Relaxed crystal structures

CsCoF4 (Pmma), relaxed in r2SCAN+U:
{"group": "Pmma", "cell": {"a": 7.783, "b": 3.951, "c": 6.339}, "sites": [["Cs", "2f", 0.25, 0.5, 0.4491], ["Co", "2a", 0, 0, 0], ["F", "2e", 0.25, 0, 0.0607], ["F", "2b", 0, 0.5, 0], ["F", "4i", -0.0379, 0, 0.2836]]}

KCoF4 (Cmc21), relaxed in r2SCAN+U:
{"group": "Cmc2_1", "cell": {"a": 3.963, "b": 14.864, "c": 5.866}, "sites": [["K", "4a", 0.5, 0.3405, 0.475], ["Co", "4a", 0, 0.4153, 0.0064], ["F", "4a", 0, 0.3405, 0.7509], ["F", "4a", 0, 0.3176, 0.191], ["F", "4a", 0, 0.4813, 0.3226], ["F", "4a", 0.5, 0.423, 0.0171]]}

RbCoF4 (Cmcm), relaxed in r2SCAN+U:
{"group": "Cmcm", "cell": {"a": 3.961, "b": 12.525, "c": 7.86}, "sites": [["Rb", "4c", 0, 0.3074, 0.25], ["Co", "4a", 0, 0, 0], ["F", "4b", 0.5, 0, 0], ["F", "4c", 0, -0.0102, 0.25], ["F", "8f", 0, 0.1455, 0.0051]]}

RbCo2F7 (Amm2), relaxed in r2SCAN+U:
{"group": "Amm2", "cell": {"a": 3.887, "b": 3.879, "c": 20.134}, "sites": [["Rb", "2b", 0.5, 0, 0.72], ["Co", "2a", 0, 0, 0.0922], ["Co", "2a", 0, 0, 0.9047], ["F", "2a", 0, 0, 0.0014], ["F", "2a", 0, 0, 0.1844], ["F", "2a", 0, 0, 0.8152], ["F", "2b", 0.5, 0, 0.0977], ["F", "2a", 0, 0, 0.5974], ["F", "2b", 0.5, 0, 0.9083], ["F", "2a", 0, 0, 0.4099]]}
